Relaxed structures: Fm-3m Al(100) on Pm-3m KTaO3(100)

4 cells of Al(100) on 2 of KTaO3(100), with [01-1] along [011]; the film is strained by +0.1% and +0.1% in the plane and +0.0% along its normal. The learned potential PET-MAD placed the film on the substrate, for up to three pairs of terminations. DFT then relaxed up to 6 Å on each side of the interface, with the rest of the substrate held and the rest of the film rigid, and the same atoms of each slab alone.

The interface (Al24K10O30Ta10), relaxed in r2SCAN+rVV10:
74
Lattice="3.982 3.982 0 -3.982 3.982 0 0 0 46.08" pbc="T T F"
K 3.977 3.984 6.599
O -1.988 5.972 6.742
Ta -1.99 5.973 8.523
O -0.054 1.966 8.66
O -2.013 3.926 8.663
O 2.012 4.031 8.666
O 0.053 5.991 8.666
Ta -1.99 1.99 8.937
K 0 3.981 10.736
K -3.981 3.98 10.759
O -1.991 5.971 10.83
O 1.992 5.971 10.782
Ta -1.991 1.991 12.791
O 0 1.991 12.791
Ta 1.991 1.991 12.791
O -1.991 3.982 12.791
O 1.991 3.982 12.791
O 0 5.973 12.791
K 0 0 14.782
O -1.991 1.991 14.782
O 1.991 1.991 14.782
K 0 3.982 14.782
Ta -1.991 1.991 16.773
O 0 1.991 16.773
Ta 1.991 1.991 16.773
O -1.991 3.982 16.773
O 1.991 3.982 16.773
O 0 5.973 16.773
K 0 0 18.764
O -1.991 1.991 18.764
O 1.991 1.991 18.764
K 0 3.982 18.764
Ta -1.991 1.991 20.755
O 0 1.991 20.755
Ta 1.991 1.991 20.755
O -1.991 3.982 20.755
O 1.991 3.982 20.755
O 0 5.973 20.755
K 0 3.983 22.749
K -0.001 0.001 22.785
O -1.99 1.992 22.801
O 1.99 1.991 22.765
Ta 1.99 1.993 24.609
O 0.037 2.006 24.823
O 1.98 3.946 24.821
O -1.974 4.017 24.823
O -0.034 5.958 24.82
Ta -1.993 1.994 24.87
K 0.008 3.986 26.607
O 1.985 5.971 26.788
Al 1.971 5.966 28.591
Al 1.777 1.812 29.339
Al 3.77 3.788 29.328
Al -0.155 3.865 29.62
Al -0.216 1.804 31.366
Al -2.213 3.801 31.369
Al 1.832 3.84 31.389
Al -0.178 5.848 31.393
Al 1.801 1.837 33.399
Al -0.195 3.822 33.428
Al 1.8 5.818 33.436
Al 3.797 3.834 33.454
Al -0.19 1.837 35.474
Al -2.181 3.828 35.474
Al 1.801 3.828 35.474
Al -0.19 5.819 35.474
Al 1.8 1.836 37.486
Al -0.191 3.827 37.486
Al 3.791 3.827 37.486
Al 1.8 5.818 37.486
Al -0.189 1.835 39.513
Al -2.18 3.826 39.513
Al 1.802 3.826 39.513
Al -0.189 5.817 39.513

The strained slab of Fm-3m Al(100) alone (Al24), relaxed in r2SCAN+rVV10:
24
Lattice="3.982 3.982 0 -3.982 3.982 0 0 0 24" pbc="T T F"
Al 1.801 1.84 6.852
Al -0.19 3.831 6.852
Al 3.791 3.831 6.852
Al 1.801 5.822 6.852
Al -0.191 1.84 8.88
Al -2.182 3.831 8.88
Al 1.8 3.831 8.88
Al -0.191 5.822 8.88
Al 1.8 1.84 10.945
Al -0.191 3.831 10.945
Al 3.791 3.831 10.945
Al 1.8 5.822 10.945
Al -0.192 1.84 13.009
Al -2.183 3.831 13.009
Al 1.799 3.831 13.009
Al -0.192 5.822 13.009
Al 1.799 1.839 15.02
Al -0.192 3.83 15.02
Al 3.79 3.83 15.02
Al 1.799 5.821 15.02
Al -0.191 1.837 17.048
Al -2.182 3.828 17.048
Al 1.8 3.829 17.048
Al -0.191 5.819 17.048
